Relaxed structures: amorphous Si70Al23Ba7 oxynitride with 42% N

A learned potential made each cell by melting and quenching, and DFT then relaxed it at 0 K.

A cell of the glass, with its volume free (Al9Ba3N25O35Si28), relaxed in r2SCAN+rVV10:
100
Lattice="10.7189 0 0 0 10.7189 0 0 0 10.7189" pbc="T T T"
O 3.308 6.059 0.077
N 6.097 10.038 0.104
O 4.961 1.861 0.225
Ba 6.085 5.053 0.292
Si 7.676 9.398 0.354
N 7.925 7.657 0.542
N 9.922 1.228 0.579
Si 3.513 7.592 0.557
Al 2.144 9.828 0.77
Ba 10.089 4.274 0.915
Al 5.198 0.425 1.262
O 4.976 7.462 1.273
O 2.199 8.141 1.277
O 8.055 10.337 1.639
O 1.532 0.408 1.706
O 7.551 3.644 1.723
O 3.825 10.152 1.771
Si 0.142 1.141 1.956
Si 8.417 7.491 2.186
O 0.497 2.612 2.679
O 8.969 6.018 2.701
Si 5.655 7.422 2.754
N 9.573 8.573 2.907
O 6.073 5.886 2.951
O 7.082 8.146 2.956
Si 8.887 10.153 3.031
O 10.087 0.471 3.202
Al 6.818 4.279 3.154
O 5.449 0.284 3.333
Si 4.071 9.898 3.419
O 5.265 3.614 3.545
N 4.502 8.242 3.743
O 1.129 7.135 3.952
Si 1.083 2.983 4.172
N 2.823 3.009 4.191
Si 10.494 8.032 4.246
O 7.906 10.638 4.217
Al 9.457 5.381 4.317
N 2.877 10.622 4.314
N 0.463 4.565 4.442
Si 4.09 4.131 4.515
O 8.051 4.212 4.518
N 3.361 5.713 4.54
Si 6.479 0.402 4.757
Si 1.619 5.821 4.823
Si 2.92 1.49 4.973
Si 4.209 7.191 5.078
O 0.138 9.316 5.116
N 9.604 6.975 5.276
N 1.143 1.59 5.375
Al 1.434 10.344 5.403
N 6.592 1.968 5.573
O 9.319 2.272 5.72
Si 7.939 3.036 5.738
O 5.867 9.956 5.683
O 5.554 6.907 5.946
O 4.716 3.916 6.047
O 3.169 7.932 6.118
N 4.008 1.342 6.26
Si 5.247 2.469 6.586
N 1.474 5.989 6.563
Al 10.583 1.82 6.77
Si 9.523 7.348 6.906
Al 6.802 9.255 6.958
O 7.8 3.949 7.075
O 8.024 10.505 7.141
N 1.963 10.319 7.195
O 8.068 7.942 7.276
Si 2.629 7.011 7.353
O 0.46 3.396 7.524
Si 3.243 0.629 7.658
Si 0.556 5.125 7.693
Al 5.572 6.736 7.717
O 10.319 8.873 7.71
N 9.73 5.869 7.837
N 3.873 6.179 8.149
O 5.578 2.537 8.212
Si 9.162 10.154 8.213
Si 8.232 4.963 8.307
N 10.129 0.855 8.36
N 5.913 8.523 8.438
Si 1.199 9.386 8.391
N 2.863 2.129 8.461
O 1.795 7.873 8.452
N 6.992 6.036 8.677
Si 1.601 3.124 8.806
N 4.394 0.283 8.865
N 1.614 4.817 9.059
Al 7.591 7.751 9.202
Si 4.369 2.149 9.379
Si 3.252 5.232 9.394
Si 5.073 9.583 9.498
O 8.623 4.08 9.588
N 8.491 9.486 9.588
O 4.064 3.871 9.785
N 1.165 10.181 9.905
Si 0.176 0.901 9.964
O 0.867 2.437 10.032
Ba 7.674 1.764 10.055
O 3.768 8.744 10.134

A cell of the glass, with its volume free (Al9Ba3N25O35Si28), relaxed in r2SCAN+rVV10:
100
Lattice="10.9113 0 0 0 10.9113 0 0 0 10.9113" pbc="T T T"
Al 5.032 5.581 0.046
O 1.369 6.877 0.108
Si 9.971 1.242 0.157
Ba 4.985 1.499 0.421
O 6.699 10.486 0.454
Si 0.627 9.503 0.563
N 0.222 0.197 0.828
O 10.866 4.856 0.802
O 3.902 6.649 0.931
Si 10.812 3.291 0.992
O 6.211 4.857 1.124
Si 2.525 7.42 1.179
N 2.246 9.099 1.35
Si 6.254 9.067 1.258
N 9.392 2.247 1.445
Si 8.905 8.182 1.387
Al 0.058 6.358 1.628
O 10.54 8.508 1.607
O 9.119 6.575 1.682
O 2.731 0.666 1.862
N 1.106 2.714 1.987
Si 1.081 1.069 2.081
O 6.74 2.377 2.205
N 4.878 9.555 2.179
N 7.551 8.686 2.294
O 1.682 6.782 2.443
Si 3.216 10.091 2.363
Si 6.605 4.065 2.493
Ba 2.98 4.268 2.453
Si 8.368 2.385 2.796
N 8.194 4.069 3.146
Al 8.99 5.664 3.334
O 0.447 0.348 3.371
O 10.749 5.675 3.444
O 5.419 4.313 3.56
Si 5.121 9.8 3.928
O 6.126 0.145 4.132
Al 7.591 8.231 4.088
N 3.493 10.389 4.112
N 8.567 1.28 4.217
O 3.769 2.341 4.16
Al 1.17 6.554 4.19
Al 9.969 0.02 4.339
O 2.851 5.974 4.427
O 8.18 6.678 4.408
O 9.091 9.236 4.558
N 5.799 8.441 4.682
Si 3.275 1.021 4.994
Al 5.044 3.319 4.979
Si 7.05 1.014 5.123
O 0.492 7.783 5.168
O 6.527 2.51 5.423
O 1.792 1.268 5.619
Si 10.278 8.801 5.704
N 10.833 10.35 5.88
Si 3.237 5.67 5.954
Si 5.354 7.914 6.235
O 4.234 1.163 6.312
N 4.461 4.529 6.31
O 1.64 5.377 6.406
O 7.075 0.273 6.632
O 6.548 6.88 6.65
Si 0.974 0.371 6.767
Ba 9.158 2.879 6.755
N 3.801 7.115 6.757
O 9.123 5.674 6.988
O 9.57 8.253 7.059
N 5.037 9.261 7.206
Si 7.556 5.959 7.478
O 2.389 10.555 7.533
O 6.947 4.447 7.587
Al 3.279 9.01 7.638
N 0.126 1.295 7.83
Si 5.319 4.536 7.811
Si 6.107 10.425 7.801
Al 3.613 1.118 7.947
Si 1.167 5.226 7.972
Si 9.667 6.94 7.977
O 0.368 3.856 8.152
N 0.314 6.605 8.533
Si 3.687 6.562 8.534
O 4.816 3.226 8.642
O 5.11 0.492 8.721
N 2.677 5.145 8.754
Si 0.771 2.367 8.894
N 8.124 6.801 8.86
N 7.173 9.598 8.872
N 2.519 2.258 9.038
N 5.17 5.864 9.021
N 2.841 7.925 9.05
Si 3.365 3.683 9.385
Si 1.199 7.731 9.554
Si 7.372 8.057 9.709
N 0.451 9.129 9.883
O 8.786 0.658 10.121
N 10.798 2.523 10.329
Si 7.927 10.244 10.251
N 8.594 8.744 10.725
O 3.918 4.046 10.88
O 6.135 7.899 10.885

A cell of the glass, with its volume free (Al9Ba2N25O34Si28), relaxed in r2SCAN+rVV10:
98
Lattice="10.5116 0 0 0 10.5116 0 0 0 10.5116" pbc="T T T"
Si 7.727 5.895 0.021
Si 0.804 0.091 0.436
O 8.647 7.327 0.384
N 4.481 8.247 0.431
N 9.798 9.972 0.516
O 9.975 4.343 0.601
Si 0.718 5.299 0.574
N 4.186 5.365 0.754
O 1.893 9.391 0.846
Si 3.536 9.701 0.768
Si 5.185 6.747 0.881
Al 10.177 8.261 0.872
O 5.897 2.259 0.955
Si 8.73 3.408 1.149
Ba 7.327 10.406 1.143
N 1.132 1.582 1.237
Al 4.248 2.242 1.434
O 1.8 4.525 1.445
N 7.598 4.783 1.426
O 0.318 6.65 1.65
N 3.952 0.493 1.763
Si 3.26 4.908 2.135
N 6.125 6.937 2.307
N 9.348 2.516 2.595
Si 0.469 1.815 2.74
N 3.773 3.405 2.796
Si 7.111 5.672 2.918
O 3.769 8.879 3.035
O 9.94 8.432 3.079
O 3.041 6.106 3.178
Si 10.085 6.787 3.248
O 8.616 6.214 3.33
Si 4.36 10.473 3.311
O 0.509 0.264 3.361
Al 5.561 8.26 3.419
N 5.993 10.014 3.456
N 1.308 2.633 4.004
Si 8.711 2.017 4.126
Si 3.021 2.626 4.091
Si 9.943 9.834 4.089
N 8.578 0.31 4.19
Al 3.273 7.528 4.156
O 7.257 2.668 4.382
N 3.917 1.162 4.497
N 6.434 5.197 4.511
O 0.384 6.17 4.499
N 4.911 7.632 4.941
O 2.009 8.338 4.929
Al 7.01 10.235 4.93
O 9.648 2.543 5.388
Si 6.667 3.755 5.429
O 2.824 3.397 5.591
Si 5.587 6.328 5.64
O 10.266 9.26 5.577
Si 0.77 2.824 5.681
O 7.332 8.848 5.875
Si 4.815 1.442 5.994
O 6.248 0.722 6.119
N 5.235 3.119 6.113
Si 0.133 5.885 6.124
Si 1.131 8.614 6.207
O 4.247 5.58 6.277
O 9.071 6.063 6.367
Si 3.933 4.063 6.577
N 0.739 4.375 6.663
O 1.14 1.656 6.762
O 7.576 4.04 6.779
N 6.575 6.608 7.047
N 0.886 7.115 7.062
Si 6.841 8.314 7.308
N 3.951 1.042 7.399
Si 7.881 5.539 7.378
O 1.664 9.54 7.378
Al 2.191 0.612 7.778
O 3.175 4.183 8.116
N 5.477 9.057 8.125
Ba 9.212 1.093 8.156
Si 1.414 4.351 8.254
O 8.144 8.646 8.287
Si 4.977 0.229 8.496
Si 1.458 7.18 8.683
O 3.032 7.566 8.747
N 8.473 5.724 8.969
O 6.266 1.086 9.112
O 0.855 3.121 9.067
Al 9.088 7.48 9.099
Si 4.253 8.543 9.228
O 5.809 3.734 9.258
O 1.33 0.72 9.426
N 1.28 5.628 9.437
O 0.267 7.933 9.565
N 3.779 10.18 9.607
Al 4.239 4.243 9.786
Si 6.575 2.511 10.009
O 6.259 6.506 10.173
Al 1.752 2.307 10.272
N 8.224 2.466 10.338
O 3.42 2.793 10.424

A cell of the glass, with its volume free (Al10Ba3N26O35Si28), relaxed in r2SCAN+rVV10:
102
Lattice="11.0147 0 0 0 11.0147 0 0 0 11.0147" pbc="T T T"
Si 1.3 6.563 0.008
N 0.985 9.929 0.239
N 4.869 1.973 0.335
N 2.806 5.984 0.301
Si 9.947 4.84 0.414
N 9.272 10.914 0.521
O 10.225 3.265 0.595
Si 7.949 1.007 0.919
O 2.408 2.702 1.013
Si 10.891 10.872 1.227
N 0.579 7.388 1.29
Si 1.366 8.855 1.584
N 6.574 0.402 1.742
Al 3.662 6.696 1.737
Si 5.115 1.378 1.926
O 10.105 5.421 1.923
N 0.398 1.257 1.987
Si 10.216 2.426 2.011
N 5.514 6.564 1.958
N 2.962 8.497 1.977
O 8.706 1.811 2.098
Al 4.028 9.858 2.379
N 3.669 0.605 2.46
Al 2.143 1.804 2.472
O 7.372 4.258 2.464
N 0.112 9.701 2.534
Si 0.075 6.487 2.641
O 3.799 4.901 2.671
Al 5.694 4.817 2.769
N 5.651 9.289 3.002
O 5.464 2.513 3.167
Si 5.843 7.627 3.201
Si 9.786 9.014 3.151
Si 6.856 10.483 3.188
O 8.436 9.833 3.255
N 10.051 3.291 3.458
N 1.437 6.047 3.544
Si 8.406 3.838 3.63
N 9.941 7.427 3.607
Si 2.542 4.731 3.663
N 1.837 3.196 3.758
O 7.292 7.378 3.874
O 4.68 7.372 4.439
Si 8.616 6.756 4.523
N 6.634 0.352 4.573
Si 6.234 1.963 4.59
Si 0.331 3.44 4.562
O 5.665 4.963 4.589
O 8.568 5.16 4.567
O 7.66 2.819 4.698
O 3.118 5.367 5.25
Si 4.682 6.002 5.321
Al 1.351 6.216 5.444
N 0.151 4.845 5.558
O 2.155 9.738 5.56
Ba 4.594 9.778 5.822
O 0.139 2.442 5.903
O 5.494 2.354 5.995
O 8.707 7.162 6.042
Ba 9.042 0.75 6.41
O 10.612 9.441 6.447
Si 1.225 9.136 6.678
O 5.281 6.378 6.776
N 1.264 7.394 6.824
Si 10.79 3.821 6.877
Ba 7.213 4.473 6.912
Al 9.439 8.296 7.099
Al 5.286 1.527 7.538
O 9.373 3.423 7.482
O 8.138 9.36 7.469
O 6.431 0.221 7.573
O 3.697 0.788 7.574
N 0.851 4.545 8.085
N 5.507 8.767 8.18
O 1.377 1.852 8.289
Al 0.57 6.476 8.252
Si 5.443 7.124 8.332
Si 6.794 9.808 8.283
N 1.639 9.997 8.296
O 9.874 7.041 8.364
Si 2.409 0.517 8.504
Si 1.79 3.359 8.71
O 5.845 2.626 8.773
O 4.233 6.332 9.035
N 6.908 6.508 9.104
O 10.214 9.7 9.293
N 3.143 3.483 9.623
Al 8.684 6.918 9.658
O 1.117 7.658 9.682
Si 0.783 9.377 9.65
O 7.49 10.216 9.744
O 2.817 0.783 10.069
Al 3.94 5.092 10.193
Si 8.92 9.729 10.344
Si 6.033 2.737 10.383
Si 6.919 5.436 10.408
O 0.159 5.486 10.515
N 8.549 5.338 10.662
O 7.482 2.083 10.787
Si 3.261 2.188 10.799
N 5.689 4.411 10.754
O 8.812 8.2 10.822

A cell of the glass, with its volume free (Al9Ba3N25O35Si28), relaxed in r2SCAN+rVV10:
100
Lattice="10.7231 0 0 0 10.7231 0 0 0 10.7231" pbc="T T T"
O 4.101 9.02 0.071
Ba 1.547 9.962 0.106
O 10.138 1.256 0.247
O 4.149 2.507 0.227
O 5.52 0.442 0.391
Si 7.086 0.886 0.352
O 0.391 5.455 0.388
O 6.51 8.364 0.552
Ba 1.633 3.102 0.929
Si 1.019 6.9 0.918
Si 9.603 5.053 1.002
Si 4.457 5.266 1.136
O 4.372 6.86 1.234
Si 5.025 8.326 1.241
Si 4.441 1.264 1.293
N 6.108 4.841 1.295
O 10.68 8.145 1.278
N 3.039 0.501 1.82
N 7.707 0.84 1.853
Al 9.254 1.821 1.871
N 9.802 3.639 2.054
O 1.886 6.763 2.245
N 9.576 6.119 2.363
O 5.115 2.115 2.542
N 3.692 4.596 2.534
Si 9.697 7.853 2.638
N 8.259 8.757 2.654
Si 6.774 5.276 2.797
N 5.095 8.832 2.827
Si 8.21 10.467 3.002
N 9.574 0.684 3.356
Si 4.196 3.164 3.353
Si 10.091 4.799 3.383
Si 2.76 0.561 3.52
Al 2.606 5.811 3.458
O 7.244 3.999 3.642
N 6.765 6.691 3.619
Si 6.663 8.514 3.588
N 2.697 2.326 3.659
O 1.141 4.622 3.696
N 10.552 8.05 4.14
O 7.088 10.172 4.158
N 1.289 10.627 4.219
Si 4.279 8.908 4.441
O 3.917 10.54 4.422
Si 10.607 0.876 4.614
O 0.193 2.499 4.588
Si 1.601 3.226 4.575
O 4.791 3.576 4.827
Si 1.164 8.982 4.844
N 9.427 5.198 4.855
N 2.719 8.182 4.924
O 3.287 5.711 5.147
Al 7.934 4.246 5.254
Si 9.875 6.861 5.341
N 5.693 8.359 5.278
Al 6.832 6.914 5.504
Si 3.825 4.324 5.899
O 8.462 7.499 5.887
N 2.35 3.513 6.062
O 6.791 5.246 6.186
N 0.547 6.51 6.155
N 10.052 0.826 6.287
O 8.319 2.93 6.323
Al 2.289 6.816 6.273
O 0.774 9.276 6.472
Ba 6.916 10.71 6.623
O 4.808 1.158 7.124
Si 9.598 2.351 7.124
Si 0.48 10.678 7.219
N 1.838 0.985 7.291
O 4.45 4.766 7.282
Si 1.741 2.726 7.464
Al 0.331 5.339 7.526
N 0.18 3.397 7.581
Al 6.081 4.916 7.783
Si 3.464 0.991 7.911
O 2.067 5.82 7.937
O 9.633 5.92 8.293
O 8.96 1.742 8.507
O 3.877 7.654 8.524
N 3.038 2.606 8.653
O 6.909 6.088 8.693
O 3.521 10.314 8.793
O 10.558 10.466 8.766
O 6.036 9.14 8.869
O 5.765 3.765 9.192
Si 8.422 6.263 9.249
Si 4.431 9.009 9.189
Al 2.926 6.402 9.343
Si 9.411 0.642 9.607
Si 4.149 3.487 9.616
O 8.457 7.879 9.604
Si 7.291 8.932 9.97
N 7.97 10.51 10.02
N 3.633 4.958 10.333
O 1.854 7.386 10.36
N 8.475 5.104 10.522
O 7.42 2.389 10.624
Al 6.975 4.044 10.604

A cell of the glass, with its volume free (Al9Ba3N25O35Si28), relaxed in r2SCAN+rVV10:
100
Lattice="10.7018 0 0 0 10.7018 0 0 0 10.7018" pbc="T T T"
Si 1.906 3.757 0.007
O 8.691 3.842 0.098
O 1.691 6.768 0.064
O 1.674 2.198 0.226
Si 4.738 4.866 0.165
N 10.686 8.846 0.203
O 9.591 0.576 0.406
Si 0.123 7.106 0.394
Al 0.577 0.993 0.529
O 6.824 1.979 0.686
O 7.919 9.488 0.79
O 6.322 7.63 0.903
Si 9.504 9.809 1.09
O 3.257 10.522 1.064
O 1.903 4.465 1.431
Si 6.716 8.972 1.79
N 4.877 4.73 1.882
Si 6.389 1.098 1.968
N 10.665 6.603 2.04
N 5.642 10.257 1.961
O 0.76 0.452 2.147
Ba 7.797 5.609 2.182
Si 4.077 0.269 2.442
N 4.882 1.791 2.472
Al 1.365 5.465 2.68
N 9.676 9.258 2.676
O 7.678 1.018 2.937
Si 5.061 3.346 3.025
O 9.301 3.657 3.021
Si 0.014 7.951 3.112
Si 4.27 5.576 3.274
N 1.572 8.657 3.263
Si 1.392 10.34 3.347
N 2.843 6.416 3.392
N 7.188 8.44 3.384
O 6.636 3.46 3.507
N 2.954 0.277 3.732
Al 8.106 2.503 3.655
O 5.642 6.298 3.85
N 3.968 4.078 4.146
Si 8.704 8.964 4.065
N 0.979 4.398 4.2
Si 2.879 7.951 4.165
N 4.409 8.637 4.286
Si 10.115 3.8 4.431
Si 5.856 7.857 4.363
N 9.82 7.691 4.578
O 9.577 2.107 4.825
N 0.654 10.599 4.943
Si 2.471 3.973 4.965
O 8.673 10.237 5.111
Al 2.244 0.87 5.308
Si 9.886 0.588 5.543
N 9.143 4.745 5.462
O 2.225 2.525 5.58
Al 9.758 6.422 5.879
N 2.269 7.87 5.877
O 6.573 7.855 5.864
O 7.336 2.921 6.446
O 2.552 4.998 6.368
Al 1.122 9.263 6.466
Si 2.998 6.602 6.737
Si 8.086 4.35 6.753
O 6.847 5.399 6.848
O 4.593 6.686 6.828
O 2.241 0.009 6.927
Ba 4.702 9.619 7.001
O 10.064 0.666 7.115
O 6.465 0.574 7.243
Si 6.246 6.845 7.165
O 8.928 7.276 7.209
O 0.28 5.961 7.264
Si 6.529 2.113 7.613
O 5.097 2.839 7.946
Al 1.529 4.71 7.978
O 2.405 2.758 8.091
O 8.889 4.335 8.125
N 0.33 8.618 8.097
Si 10.165 7.11 8.248
O 2.531 6.39 8.339
Al 2.002 1.044 8.374
N 6.422 7.662 8.603
Ba 8.332 10.067 8.572
O 7.399 2.253 8.994
Si 3.851 2.576 8.958
N 3.684 0.865 9.237
O 0.938 0.206 9.527
Si 0.962 9.26 9.537
N 0.797 4.286 9.55
Al 9.728 4.639 9.606
N 2.677 8.892 9.612
N 9.826 6.527 9.827
Si 2.898 7.162 9.804
N 3.6 3.817 10.127
Si 5.652 7.739 10.066
O 5.131 9.336 10.079
Si 3.734 10.18 10.236
O 6.226 4.37 10.326
N 4.392 6.544 10.322
Si 7.314 3.124 10.361
